Relaxed structures from a DFT study of interstitial H near the interface of HfO2 on Si(001)

They can include metastable forms and reference structures, such as a clean host or a free molecule. Learned potentials proposed many of the starting structures, and made any amorphous part.

A periodic cell (H5Hf39O90Si104, net moment 1 μB), relaxed in r2SCAN:
238
Lattice="10.8885 0 0 0 10.8885 0 -0.3885 -0.5417 31.6355" pbc="T T T"
O 1.341 9.351 0.154
O 1.202 4.148 0.267
Si 7.646 8.38 0.376
Si 0.168 10.478 0.396
Si 5.369 10.711 0.425
Si 2.414 3.071 0.535
Si 10.877 5.187 0.645
Si 7.456 3.177 0.726
Si 5.837 4.971 0.716
Si 2.402 8.218 0.68
Si 1.244 1.312 1.671
Si 9.334 9.475 1.687
Si 6.547 1.336 1.836
Si 9.313 4.022 1.918
Si 3.984 4.103 1.92
Si 6.704 6.793 1.888
Si 3.938 9.499 1.873
Si 1.149 6.746 1.961
Si 8.024 -0.02 3.104
Si 10.737 2.601 3.14
Si 2.56 0.015 3.168
Si 5.292 8.124 3.222
Si 10.638 8.15 3.194
Si 5.229 2.657 3.275
Si 2.597 5.442 3.265
Si 8.061 5.469 3.285
Si 9.365 1.302 4.536
Si 1.203 4.014 4.525
Si 1.166 9.522 4.513
Si 6.676 9.515 4.522
Si 3.886 1.315 4.619
Si 6.639 4.063 4.566
Si 3.922 6.804 4.618
Si 9.392 6.801 4.645
Si 5.301 -0.04 5.913
Si 10.711 -0.038 5.918
Si 2.54 2.695 5.947
Si 8.016 2.689 5.9
Si 5.281 5.417 5.946
Si 10.767 5.398 5.921
Si 2.528 8.17 5.914
Si 7.998 8.165 5.937
Si 1.176 1.331 7.282
Si 6.65 1.335 7.283
Si 3.916 4.055 7.309
Si 9.379 4.051 7.263
Si 1.21 6.774 7.298
Si 6.644 6.796 7.286
Si 3.92 9.503 7.268
Si 9.361 9.5 7.306
Si 2.563 -0.02 8.616
Si 10.724 2.699 8.64
Si 8.024 5.427 8.609
Si 5.262 8.137 8.637
Si 7.999 -0.027 8.661
Si 5.292 2.693 8.661
Si 2.567 5.422 8.674
Si 10.72 8.13 8.658
Si 3.897 1.327 10.007
Si 9.378 1.34 9.999
Si 1.197 4.041 10.024
Si 6.678 4.088 9.986
Si 3.939 6.778 10.029
Si 9.36 6.758 10.019
Si 1.224 9.502 9.983
Si 6.606 9.499 10.01
Si -0.117 -0.008 11.331
Si 8.047 2.741 11.341
Si 5.239 -0.026 11.38
Si 2.557 2.682 11.398
Si -0.137 5.422 11.39
Si 5.313 5.412 11.377
Si 7.952 8.105 11.35
Si 2.576 8.157 11.361
Si 6.596 1.435 12.631
Si 9.364 9.499 12.582
Si 3.955 4.039 12.731
Si 1.258 6.776 12.723
Si 1.206 1.321 12.791
Si 9.438 4.031 12.771
Si 6.593 6.787 12.795
Si 3.882 9.502 12.789
H 7.209 4.331 13.021
Si 7.995 0.043 13.809
Si 10.686 8.139 13.95
Si 7.905 5.306 14.139
Si 2.655 5.414 14.096
Si 2.54 -0.032 14.198
Si -0.101 2.709 14.185
Si 5.276 2.692 14.15
Si 5.2 8.11 14.153
Si 6.685 9.598 15.155
Si 9.24 1.316 15.309
Si 9.46 6.739 15.381
Si 1.115 9.409 15.425
Si 1.325 4.09 15.519
Si 3.963 1.297 15.573
Si 3.92 6.722 15.649
Si 6.575 4.007 15.655
Si 8.106 8.323 16.423
Si 10.321 10.585 16.557
Si 0.325 5.855 16.709
Si 1.971 7.609 16.662
Si 5.556 -0.021 16.759
Si 7.687 2.283 16.811
Si 2.911 2.957 16.9
Si 5.132 5.2 17.129
O 9.179 9.46 17.193
O 6.643 1.093 17.348
O 6.977 7.633 17.326
O 4.016 4.017 17.6
O 10.579 0.411 18.02
H 8.401 2.815 17.997
O 5.001 9.879 17.964
H 2.141 8.038 18.069
O -0.039 5.405 18.218
O 2.337 2.311 18.287
O 5.721 5.763 18.551
Hf 5.968 7.994 19.033
Hf 9.219 10.223 19.306
O 7.708 8.976 19.401
Hf 0.983 1.39 19.463
O 1.664 10.287 19.54
O 3.9 7.887 19.577
Hf 3.669 9.996 19.704
O 10.563 2.833 19.784
O 8.565 6.146 19.847
O 8.077 0.893 19.882
O 4.322 1.06 19.924
O 5.966 3.013 20.028
Hf 10.102 4.854 19.968
Hf 3.931 3.167 20.201
O 10.106 8.738 20.302
Hf 6.821 4.955 20.449
O 2.471 4.556 20.481
O 5.481 9.726 20.621
O 8.495 3.772 20.658
O 10.477 0.371 20.784
Hf 6.237 0.896 20.77
O 6.508 7.13 20.752
O 2.077 1.966 21.067
O 4.806 5.058 21.055
Hf 3.33 6.616 21.136
Hf 8.375 7.848 21.173
Hf 9.201 2.005 21.382
O 0.338 5.277 21.541
Hf 0.851 9.577 21.477
O 1.514 7.644 21.576
O 2.944 10.069 21.634
O 7.622 9.894 21.882
O 7.301 1.94 22.181
O 4.04 2.879 22.237
Hf 1.655 3.809 22.282
O 4.41 7.669 22.33
O 9.132 6.35 22.416
O 6.894 4.942 22.496
O 5.237 0.469 22.642
O -0.231 2.825 22.558
Hf 3.193 0.868 22.743
Hf 5.694 9.112 22.749
O 3.028 5.435 22.932
O 10.18 8.738 22.85
Hf 0.155 6.766 22.999
Hf 5.009 4.529 23.222
O 7.412 7.965 23.248
O 1.068 -0.245 23.262
O 9.216 0.773 23.396
O 2.034 2.261 23.681
Hf 8.617 9.758 23.716
Hf 7.832 6.011 24.018
Hf 0.204 1.482 24.09
Hf 6.783 1.491 24.094
O 0.859 5.044 24.059
O 1.634 7.734 24.343
O 5.981 3.249 24.403
O 6.672 10.358 24.429
O 3.3 -0.247 24.493
O 5.723 5.996 24.513
O 9.932 6.66 24.839
O 4.966 8.594 24.753
Hf 2.615 5.997 24.948
O 3.662 4.244 25.09
O 8.545 4.422 25.212
Hf 1.658 9.581 25.266
O 0.25 2.864 25.541
O 5.13 1.338 25.594
O 8.864 9.62 25.705
O 0.725 0.403 25.796
O 7.996 1.518 25.764
Hf 10.515 4.807 25.768
O 7.651 7.046 25.843
Hf 4.785 10.277 25.894
Hf 5.674 7.26 26.096
Hf 4.385 2.999 26.406
O 1.41 5.663 26.547
O 3.66 6.836 26.488
Hf 9.41 7.775 26.572
O 0.35 8.711 26.732
Hf 7.8 3.292 26.848
O 3.056 9.491 26.787
O 5.942 4.192 26.894
O 6.232 9.203 27.049
Hf 8.012 -0.13 27.311
O 2.511 2.698 27.343
Hf 0.483 1.83 27.362
O 9.777 3.386 27.358
O 9.894 5.996 27.511
O 4.497 0.328 27.941
O 9.823 0.5 27.865
O 7.099 1.704 28.018
Hf 2.335 6.672 28.119
O 6.12 6.737 28.112
O 8.899 8.902 28.216
O 1.438 0.224 28.551
O 7.829 4.328 28.742
O 3.678 5.293 28.679
Hf -0.067 9.725 28.689
O 4.737 2.956 28.764
Hf 3.127 9.934 28.808
Hf 5.86 4.894 28.879
Hf 10.093 4.63 29.021
O 1.645 8.466 29
O 0.534 2.979 29.094
O 6.94 -0.439 29.19
Hf 2.51 3.624 29.156
O 1.203 5.372 29.182
O 4.386 8.449 29.246
Hf 6.37 8.483 29.177
Hf 5.638 1.17 29.278
O 7.495 7.356 30.486
O 10.213 10.241 30.516
O 4.434 -0.028 30.649
O 2.787 2.428 30.736
O 5.366 4.866 30.797
H 7.276 2.297 30.881
O 9.775 5.121 30.916
H 2.666 6.998 31.16
O 6.097 9.02 31.576

A periodic cell (H5Hf39O90Si104, charge +1), relaxed in r2SCAN:
238
Lattice="10.8885 0 0 0 10.8885 0 -0.3885 -0.5417 31.6355" pbc="T T T"
O 1.319 9.332 0.156
O 1.189 4.131 0.266
Si 7.635 8.365 0.372
Si 0.156 10.468 0.398
Si 5.354 10.695 0.417
Si 2.405 3.058 0.526
Si 10.868 5.174 0.645
Si 7.442 3.164 0.721
Si 5.824 4.958 0.716
Si 2.386 8.203 0.672
Si 1.235 1.3 1.665
Si 9.32 9.461 1.681
Si 6.533 1.321 1.825
Si 9.3 4.008 1.911
Si 3.97 4.088 1.915
Si 6.693 6.779 1.885
Si 3.923 9.482 1.863
Si 1.139 6.73 1.958
Si 8.007 -0.037 3.092
Si 10.722 2.585 3.128
Si 2.547 -0.003 3.159
Si 5.277 8.107 3.212
Si 10.622 8.134 3.184
Si 5.212 2.638 3.264
Si 2.583 5.424 3.258
Si 8.048 5.453 3.28
Si 9.349 1.284 4.521
Si 1.185 3.998 4.512
Si 1.151 9.505 4.5
Si 6.66 9.499 4.509
Si 3.87 1.296 4.609
Si 6.621 4.044 4.551
Si 3.907 6.787 4.605
Si 9.379 6.787 4.638
Si 5.284 -0.063 5.899
Si 10.691 -0.057 5.902
Si 2.519 2.675 5.931
Si 7.995 2.668 5.881
Si 5.263 5.395 5.93
Si 10.753 5.381 5.909
Si 2.51 8.149 5.898
Si 7.982 8.152 5.925
Si 9.356 4.033 7.238
Si 3.902 9.478 7.25
Si 1.154 1.311 7.264
Si 6.633 1.311 7.266
Si 3.894 4.036 7.289
Si 1.197 6.756 7.286
Si 6.628 6.774 7.264
Si 9.345 9.486 7.296
Si 2.538 -0.048 8.591
Si 5.267 2.668 8.631
Si 10.694 2.68 8.612
Si 8.009 5.411 8.588
Si 5.245 8.108 8.615
Si 10.704 8.111 8.642
Si 7.981 -0.043 8.653
Si 2.551 5.401 8.663
Si 6.65 4.067 9.945
Si 3.873 1.3 9.971
Si 9.355 1.335 9.991
Si 1.151 4.031 9.992
Si 9.346 6.737 10.001
Si 3.927 6.757 10.018
Si 1.204 9.483 9.968
Si 6.594 9.46 9.986
Si 5.202 -0.077 11.333
Si 10.743 -0.028 11.315
Si 2.493 2.639 11.334
Si 8.019 2.753 11.316
Si 2.554 8.131 11.344
Si 7.937 8.068 11.339
Si 5.307 5.378 11.355
Si 10.716 5.397 11.383
Si 6.614 1.361 12.552
Si 3.868 4.024 12.643
Si 9.349 9.47 12.568
Si 1.239 6.752 12.71
Si 1.17 1.303 12.774
Si 9.37 4.045 12.78
Si 6.609 6.723 12.794
Si 3.871 9.463 12.769
Si 7.984 0.008 13.805
Si 5.056 2.45 13.911
Si 10.7 8.145 13.943
Si 2.636 5.391 14.086
Si 5.215 8.081 14.132
Si 2.514 -0.065 14.164
Si -0.131 2.714 14.16
Si 8.054 5.424 14.176
H 5.746 3.668 14.762
Si 6.678 9.576 15.16
Si 9.238 1.296 15.28
Si 9.493 6.795 15.425
Si 1.112 9.404 15.435
Si 1.297 4.084 15.511
Si 3.908 1.25 15.581
Si 3.918 6.72 15.612
Si 6.814 4.223 15.815
Si 8.105 8.339 16.462
Si 10.326 10.597 16.567
Si 5.548 -0.026 16.746
Si 0.343 5.859 16.73
Si 1.99 7.608 16.66
Si 7.721 2.26 16.803
Si 2.904 2.972 16.876
Si 5.124 5.274 17.144
O 9.175 9.489 17.204
O 6.603 1.14 17.295
O 6.973 7.635 17.349
O 4.064 4.017 17.475
O 10.589 0.438 18.014
H 8.441 2.783 17.988
O 5 9.901 17.961
H 2.208 8.034 18.059
O -0.021 5.409 18.231
O 2.358 2.329 18.266
O 5.664 5.803 18.584
Hf 5.974 8.015 19.078
Hf 9.239 10.242 19.32
O 7.729 8.991 19.407
Hf 1.007 1.418 19.473
O 1.675 10.31 19.534
O 3.903 7.908 19.592
Hf 3.674 10.015 19.72
O 10.577 2.851 19.781
O 8.57 6.152 19.845
O 8.088 0.911 19.876
O 4.355 1.07 19.938
O 5.994 3.04 20.029
Hf 10.112 4.869 19.992
Hf 3.972 3.173 20.268
O 10.127 8.751 20.304
O 2.504 4.564 20.492
Hf 6.842 4.962 20.494
O 5.5 9.722 20.618
O 8.517 3.784 20.688
O 10.494 0.39 20.782
Hf 6.262 0.875 20.792
O 6.528 7.142 20.777
O 2.102 1.982 21.072
O 4.83 5.066 21.099
Hf 3.341 6.625 21.157
Hf 8.399 7.868 21.188
Hf 9.215 2.011 21.401
O 0.365 5.295 21.548
Hf 0.864 9.59 21.486
O 1.53 7.659 21.588
O 2.954 10.08 21.637
O 7.636 9.917 21.882
O 7.31 1.94 22.194
O 4.074 2.873 22.274
Hf 1.666 3.826 22.299
O 4.422 7.682 22.343
O 9.15 6.359 22.413
O 6.92 4.94 22.526
O -0.215 2.84 22.56
O 5.246 0.455 22.653
Hf 3.2 0.865 22.772
O 10.192 8.752 22.848
Hf 5.711 9.116 22.774
O 3.039 5.445 22.947
Hf 0.171 6.781 23.012
O 1.086 -0.224 23.261
Hf 5.027 4.545 23.26
O 7.439 7.984 23.253
O 9.24 0.786 23.393
O 2.047 2.276 23.689
Hf 8.633 9.777 23.73
Hf 7.858 6.027 24.035
Hf 0.218 1.496 24.102
Hf 6.788 1.501 24.113
O 0.869 5.055 24.068
O 6.001 3.263 24.436
O 1.643 7.746 24.352
O 6.697 10.367 24.438
O 3.306 -0.244 24.508
O 5.747 6.016 24.522
O 9.942 6.674 24.843
O 4.983 8.609 24.762
Hf 2.624 6.01 24.967
O 3.681 4.262 25.104
O 8.56 4.436 25.223
Hf 1.663 9.586 25.289
O 5.133 1.343 25.596
O 0.266 2.877 25.55
O 8.886 9.633 25.713
O 0.731 0.412 25.801
O 8.012 1.527 25.767
Hf 10.529 4.818 25.781
O 7.665 7.065 25.851
Hf 4.787 10.286 25.915
Hf 5.688 7.272 26.111
Hf 4.4 3.008 26.419
O 3.672 6.854 26.496
O 1.422 5.679 26.561
Hf 9.422 7.785 26.587
O 0.363 8.719 26.746
O 3.06 9.502 26.8
Hf 7.811 3.302 26.855
O 5.954 4.206 26.906
O 6.24 9.211 27.058
Hf 8.024 -0.123 27.321
O 2.523 2.709 27.347
Hf 0.493 1.84 27.372
O 9.788 3.396 27.365
O 9.903 6.005 27.518
O 4.505 0.334 27.949
O 9.831 0.513 27.875
O 7.1 1.708 28.016
Hf 2.356 6.691 28.137
O 6.135 6.745 28.117
O 8.908 8.914 28.224
O 1.445 0.237 28.559
O 3.694 5.302 28.681
Hf -0.058 9.737 28.701
O 4.748 2.962 28.767
O 7.84 4.331 28.75
Hf 3.133 9.948 28.831
Hf 5.875 4.903 28.889
Hf 10.107 4.64 29.028
O 1.65 8.483 29.018
O 0.548 2.992 29.098
O 6.944 -0.433 29.201
Hf 2.524 3.636 29.159
O 1.217 5.386 29.192
O 4.378 8.436 29.232
Hf 6.365 8.489 29.185
Hf 5.649 1.177 29.285
O 7.488 7.344 30.482
O 10.208 10.25 30.522
O 4.42 -0.045 30.64
O 2.789 2.424 30.734
O 5.356 4.862 30.801
H 7.266 2.288 30.876
O 9.771 5.123 30.92
H 2.651 6.983 31.153
O 6.083 9.004 31.568

A periodic cell (H5Hf39O90Si104, charge +1), relaxed in r2SCAN:
238
Lattice="10.8885 0 0 0 10.8885 0 -0.3885 -0.5417 31.6355" pbc="T T T"
O 1.353 9.33 0.16
O 1.216 4.127 0.273
Si 7.656 8.362 0.369
Si 0.181 10.457 0.399
Si 5.381 10.696 0.424
Si 2.43 3.05 0.527
Si 0.002 5.165 0.649
Si 7.476 3.156 0.726
Si 5.853 4.948 0.717
Si 2.417 8.197 0.676
Si 1.262 1.29 1.669
Si 9.348 9.45 1.685
Si 6.565 1.315 1.834
Si 9.33 3.999 1.924
Si 4.002 4.075 1.919
Si 6.722 6.77 1.886
Si 3.954 9.475 1.871
Si 1.167 6.723 1.96
Si 8.038 -0.045 3.1
Si 10.756 2.576 3.14
Si 2.576 -0.011 3.167
Si 5.308 8.096 3.22
Si 10.653 8.125 3.191
Si 5.246 2.63 3.274
Si 2.614 5.415 3.26
Si 8.077 5.447 3.288
Si 9.382 1.274 4.529
Si 1.223 3.989 4.523
Si 1.181 9.495 4.51
Si 6.693 9.487 4.516
Si 3.905 1.285 4.618
Si 6.657 4.033 4.564
Si 3.938 6.773 4.614
Si 9.411 6.778 4.647
Si 5.319 -0.074 5.911
Si 10.721 -0.067 5.914
Si 2.562 2.667 5.947
Si 8.037 2.659 5.898
Si 5.296 5.379 5.945
Si 10.787 5.37 5.92
Si 2.545 8.139 5.91
Si 8.014 8.143 5.937
Si 1.184 1.308 7.268
Si 6.668 1.301 7.276
Si 3.935 4.021 7.317
Si 9.394 4.028 7.258
Si 1.228 6.747 7.298
Si 6.654 6.767 7.272
Si 3.931 9.475 7.264
Si 9.374 9.478 7.311
Si 2.568 -0.043 8.604
Si 10.752 2.686 8.636
Si 8.032 5.401 8.603
Si 5.269 8.093 8.628
Si 8.011 -0.051 8.676
Si 5.319 2.645 8.669
Si 2.585 5.389 8.684
Si 10.736 8.101 8.657
Si 3.918 1.268 10.002
Si 9.424 1.315 9.995
Si 1.225 4.011 10.038
Si 6.715 4.04 9.983
Si 3.968 6.73 10.038
Si 9.384 6.717 10.008
Si 6.631 9.427 10
Si 1.248 9.468 9.972
Si -0.081 -0.032 11.325
Si 7.969 8.042 11.349
Si 5.227 -0.159 11.365
Si 2.596 2.65 11.416
Si 8.138 2.726 11.351
Si 5.334 5.348 11.398
Si -0.137 5.386 11.4
Si 2.582 8.113 11.358
H 5.475 2.523 11.586
Si 6.358 1.616 12.461
Si 9.33 9.521 12.536
Si 1.215 6.791 12.721
Si 1.209 1.321 12.793
Si 3.917 4.061 12.774
Si 9.401 4.064 12.817
Si 6.629 6.715 12.807
Si 3.869 9.45 12.804
Si 7.961 0.061 13.783
Si 10.653 8.191 13.961
Si 2.609 5.452 14.122
Si 5.207 8.059 14.148
Si 2.547 -0.027 14.198
Si -0.101 2.731 14.181
Si 5.228 2.75 14.239
Si 7.993 5.365 14.213
Si 6.614 9.647 15.105
Si 9.2 1.36 15.265
Si 9.446 6.788 15.398
Si 1.102 9.444 15.425
Si 1.289 4.12 15.54
Si 3.932 1.32 15.598
Si 6.601 4.053 15.656
Si 3.898 6.748 15.662
Si 8.087 8.389 16.416
Si 10.293 -0.259 16.545
Si 0.31 5.899 16.743
Si 1.961 7.657 16.682
Si 5.528 0.009 16.77
Si 7.682 2.307 16.814
Si 2.893 3.001 16.924
Si 5.13 5.239 17.129
O 9.144 9.517 17.168
O 6.636 1.113 17.323
O 6.903 7.742 17.264
O 4.021 4.052 17.582
O 10.551 0.459 17.998
H 8.42 2.808 17.997
O 4.98 9.906 17.958
H 2.133 8.107 18.08
O -0.046 5.448 18.244
O 2.333 2.355 18.306
O 5.733 5.809 18.536
Hf 5.955 8.024 19.054
Hf 9.208 10.254 19.312
O 7.713 8.985 19.382
Hf 0.973 1.42 19.477
O 1.647 10.317 19.527
O 3.891 7.907 19.575
Hf 3.65 10.018 19.711
O 10.548 2.859 19.78
O 8.549 6.161 19.837
O 8.061 0.915 19.881
O 4.316 1.076 19.922
O 5.962 3.035 20.023
Hf 10.088 4.876 19.995
Hf 3.928 3.184 20.226
O 10.102 8.763 20.291
O 2.467 4.571 20.489
Hf 6.816 4.972 20.465
O 5.481 9.736 20.603
O 8.487 3.792 20.681
O 10.464 0.395 20.778
Hf 6.225 0.908 20.778
O 6.504 7.155 20.762
O 2.068 1.982 21.073
O 4.801 5.077 21.055
Hf 3.317 6.631 21.144
Hf 8.378 7.87 21.178
Hf 9.189 2.02 21.398
Hf 0.839 9.592 21.479
O 0.34 5.294 21.552
O 1.506 7.662 21.575
O 2.931 10.083 21.627
O 7.625 9.901 21.87
O 7.286 1.951 22.189
O 4.038 2.889 22.247
Hf 1.65 3.827 22.297
O 4.4 7.69 22.329
O 9.129 6.361 22.406
O 6.888 4.953 22.504
O 5.225 0.467 22.638
O -0.237 2.841 22.56
Hf 3.18 0.872 22.758
O 10.172 8.751 22.839
Hf 5.695 9.119 22.754
O 3.024 5.454 22.936
Hf 0.151 6.782 23.007
Hf 5.003 4.546 23.236
O 1.064 -0.225 23.257
O 7.416 7.98 23.25
O 9.212 0.788 23.391
O 2.028 2.274 23.687
Hf 8.613 9.774 23.722
Hf 7.833 6.024 24.024
Hf 0.197 1.496 24.096
Hf 6.776 1.504 24.108
O 0.857 5.056 24.064
O 1.627 7.748 24.345
O 5.964 3.259 24.415
O 6.676 10.37 24.419
O 3.293 -0.239 24.499
O 5.725 6.011 24.515
O 9.926 6.672 24.837
O 4.968 8.607 24.752
Hf 2.611 6.014 24.958
O 3.659 4.263 25.091
O 8.543 4.432 25.215
Hf 1.652 9.59 25.278
O 0.249 2.876 25.546
O 5.129 1.342 25.598
O 8.866 9.632 25.706
O 0.717 0.413 25.796
O 7.996 1.53 25.765
Hf 10.513 4.818 25.774
O 7.649 7.058 25.845
Hf 4.778 10.284 25.903
Hf 5.674 7.271 26.102
Hf 4.39 3.013 26.402
O 3.659 6.849 26.493
O 1.408 5.678 26.552
Hf 9.406 7.784 26.579
O 0.348 8.719 26.739
O 3.051 9.499 26.792
Hf 7.803 3.303 26.858
O 5.946 4.205 26.896
O 6.23 9.212 27.049
Hf 8.014 -0.12 27.318
O 2.514 2.709 27.34
Hf 0.486 1.84 27.367
O 9.781 3.396 27.364
O 9.892 6.005 27.515
O 4.496 0.331 27.947
O 9.823 0.51 27.872
O 7.098 1.712 28.02
Hf 2.338 6.681 28.128
O 6.122 6.745 28.112
O 8.894 8.912 28.219
O 1.438 0.232 28.553
O 7.83 4.335 28.748
O 3.682 5.302 28.686
Hf -0.065 9.733 28.691
O 4.739 2.963 28.757
Hf 3.128 9.94 28.818
Hf 5.862 4.902 28.883
Hf 10.098 4.637 29.026
O 1.646 8.474 29.007
O 0.54 2.986 29.097
O 6.939 -0.432 29.193
Hf 2.517 3.629 29.155
O 1.205 5.379 29.188
O 4.389 8.453 29.246
Hf 6.374 8.488 29.179
Hf 5.637 1.177 29.28
O 7.5 7.343 30.478
O 10.223 10.231 30.525
O 4.442 -0.033 30.657
O 2.799 2.417 30.728
O 5.37 4.85 30.802
H 7.304 2.278 30.884
O 9.782 5.106 30.927
H 2.679 6.979 31.154
O 6.109 9.005 31.575

A periodic cell (H5Hf39O90Si104, net moment 1 μB), relaxed in r2SCAN:
238
Lattice="10.8885 0 0 0 10.8885 0 -0.3885 -0.5417 31.6355" pbc="T T T"
O 1.332 9.339 0.155
O 1.196 4.138 0.268
Si 7.641 8.373 0.375
Si 0.164 10.471 0.397
Si 5.363 10.703 0.422
Si 2.411 3.064 0.533
Si 10.874 5.179 0.647
Si 7.451 3.169 0.725
Si 5.833 4.964 0.717
Si 2.396 8.209 0.679
Si 1.242 1.304 1.671
Si 9.329 9.467 1.686
Si 6.542 1.327 1.833
Si 9.308 4.014 1.917
Si 3.979 4.095 1.92
Si 6.7 6.784 1.889
Si 3.933 9.49 1.871
Si 1.146 6.737 1.962
Si 8.018 -0.031 3.103
Si 10.731 2.591 3.138
Si 2.556 0.005 3.168
Si 5.286 8.113 3.221
Si 10.632 8.141 3.192
Si 5.224 2.647 3.272
Si 2.591 5.431 3.266
Si 8.056 5.459 3.287
Si 9.359 1.291 4.534
Si 1.195 4.004 4.524
Si 1.161 9.511 4.511
Si 6.67 9.504 4.521
Si 3.882 1.305 4.618
Si 6.632 4.051 4.565
Si 3.916 6.794 4.617
Si 9.388 6.792 4.646
Si 5.296 -0.052 5.911
Si 10.703 -0.05 5.916
Si 2.533 2.683 5.944
Si 8.009 2.677 5.899
Si 5.273 5.402 5.944
Si 10.762 5.388 5.923
Si 2.521 8.158 5.913
Si 7.992 8.153 5.937
Si 1.169 1.319 7.277
Si 6.645 1.318 7.283
Si 3.905 4.043 7.308
Si 9.37 4.041 7.261
Si 1.206 6.762 7.302
Si 6.637 6.779 7.282
Si 3.913 9.492 7.265
Si 9.356 9.489 7.307
Si 2.551 -0.035 8.612
Si 10.721 2.692 8.632
Si 8.013 5.413 8.613
Si 5.256 8.122 8.629
Si 7.996 -0.04 8.666
Si 5.281 2.675 8.653
Si 2.561 5.41 8.682
Si 10.713 8.116 8.659
Si 3.883 1.313 9.999
Si 9.383 1.333 9.995
Si 1.178 4.036 10.028
Si 6.66 4.066 9.98
Si 9.352 6.745 10.021
Si 3.941 6.77 10.032
Si 1.217 9.488 9.985
Si 6.606 9.472 10.005
Si -0.123 -0.019 11.333
Si 8.036 2.725 11.329
Si 5.211 -0.07 11.356
Si 2.537 2.668 11.388
Si 5.305 5.39 11.378
Si 10.717 5.398 11.404
Si 2.563 8.137 11.363
Si 7.943 8.077 11.363
Si 6.593 1.379 12.584
Si 9.354 9.491 12.583
Si 3.911 4.046 12.713
Si 1.232 6.765 12.726
Si 1.196 1.317 12.793
Si 9.362 4.046 12.797
Si 6.622 6.716 12.813
Si 3.877 9.473 12.791
H 6.518 3.389 13.092
Si 7.99 0.036 13.817
Si 10.692 8.154 13.957
Si 5.331 2.775 14.095
Si 2.634 5.416 14.1
Si 5.22 8.079 14.144
Si 2.555 -0.024 14.194
Si -0.121 2.721 14.169
Si 8 5.367 14.22
Si 6.678 9.591 15.158
Si 9.237 1.324 15.302
Si 9.474 6.772 15.412
Si 1.125 9.426 15.428
Si 1.307 4.091 15.524
Si 3.98 1.31 15.562
Si 3.921 6.723 15.641
Si 6.611 4.055 15.669
Si 8.115 8.343 16.439
Si 10.327 -0.283 16.558
Si 0.339 5.872 16.723
Si 1.985 7.624 16.661
Si 5.554 -0.014 16.756
Si 7.689 2.292 16.805
Si 2.917 2.969 16.892
Si 5.137 5.219 17.131
O 9.181 9.489 17.201
O 6.64 1.106 17.336
O 6.981 7.651 17.336
O 4.025 4.028 17.587
O 10.586 0.435 18.019
H 8.409 2.812 17.993
O 5.005 9.892 17.969
H 2.171 8.057 18.064
O -0.018 5.428 18.235
O 2.354 2.316 18.281
O 5.715 5.781 18.559
Hf 5.972 8.01 19.043
Hf 9.227 10.239 19.308
O 7.716 8.992 19.408
Hf 0.992 1.406 19.462
O 1.669 10.302 19.541
O 3.903 7.9 19.584
Hf 3.672 10.009 19.705
O 10.572 2.849 19.785
O 8.571 6.159 19.848
O 8.082 0.906 19.884
O 4.33 1.071 19.933
O 5.974 3.027 20.03
Hf 10.109 4.869 19.975
Hf 3.941 3.178 20.207
O 10.114 8.752 20.303
O 2.481 4.566 20.484
Hf 6.827 4.967 20.454
O 5.486 9.735 20.624
O 8.501 3.785 20.662
O 10.484 0.387 20.784
Hf 6.245 0.902 20.776
O 6.515 7.144 20.759
O 2.085 1.978 21.069
O 4.813 5.069 21.062
Hf 3.334 6.626 21.14
Hf 8.384 7.862 21.176
Hf 9.207 2.018 21.384
O 0.348 5.289 21.546
Hf 0.856 9.59 21.478
O 1.519 7.656 21.58
O 2.948 10.08 21.635
O 7.625 9.909 21.887
O 7.306 1.951 22.185
O 4.048 2.888 22.241
Hf 1.662 3.819 22.285
O 4.415 7.679 22.334
O 9.139 6.359 22.417
O 6.902 4.951 22.5
O 5.243 0.477 22.647
O -0.224 2.836 22.56
Hf 3.199 0.877 22.746
Hf 5.7 9.12 22.754
O 3.033 5.444 22.936
O 10.183 8.748 22.85
Hf 0.162 6.777 23.002
Hf 5.016 4.539 23.227
O 1.073 -0.235 23.264
O 7.42 7.976 23.251
O 9.222 0.784 23.399
O 2.04 2.27 23.683
Hf 8.622 9.77 23.72
Hf 7.84 6.021 24.021
Hf 0.21 1.492 24.091
Hf 6.787 1.5 24.097
O 0.864 5.053 24.063
O 1.639 7.743 24.347
O 5.987 3.258 24.407
O 6.677 10.367 24.434
O 3.305 -0.239 24.495
O 5.73 6.005 24.515
O 9.937 6.669 24.841
O 4.971 8.602 24.755
Hf 2.62 6.005 24.953
O 3.668 4.254 25.093
O 8.55 4.431 25.216
Hf 1.662 9.59 25.269
O 0.255 2.873 25.544
O 5.133 1.346 25.596
O 8.868 9.628 25.709
O 0.729 0.412 25.798
O 8 1.525 25.767
Hf 10.521 4.816 25.771
O 7.656 7.055 25.846
Hf 4.788 10.285 25.897
Hf 5.679 7.267 26.099
Hf 4.389 3.006 26.408
O 3.665 6.844 26.491
O 1.416 5.672 26.551
Hf 9.414 7.783 26.575
O 0.354 8.72 26.734
O 3.059 9.499 26.788
Hf 7.805 3.298 26.851
O 5.947 4.199 26.898
O 6.235 9.209 27.052
Hf 8.016 -0.125 27.315
O 2.516 2.705 27.344
Hf 0.487 1.837 27.364
O 9.782 3.393 27.361
O 9.898 6.003 27.514
O 4.502 0.332 27.943
O 9.826 0.508 27.868
O 7.102 1.709 28.021
Hf 2.344 6.68 28.124
O 6.125 6.741 28.113
O 8.903 8.909 28.219
O 1.441 0.231 28.553
O 7.834 4.333 28.745
O 3.685 5.298 28.68
Hf -0.062 9.731 28.691
O 4.741 2.96 28.766
Hf 3.13 9.941 28.812
Hf 5.866 4.899 28.883
Hf 10.099 4.636 29.023
O 1.648 8.474 29.003
O 0.54 2.986 29.095
O 6.942 -0.436 29.195
Hf 2.516 3.629 29.158
O 1.209 5.379 29.186
O 4.383 8.446 29.239
Hf 6.368 8.486 29.179
Hf 5.643 1.175 29.282
O 7.492 7.351 30.484
O 10.215 10.243 30.518
O 4.43 -0.034 30.646
O 2.787 2.426 30.736
O 5.364 4.864 30.799
H 7.271 2.291 30.88
O 9.775 5.12 30.918
H 2.66 6.99 31.159
O 6.091 9.012 31.573
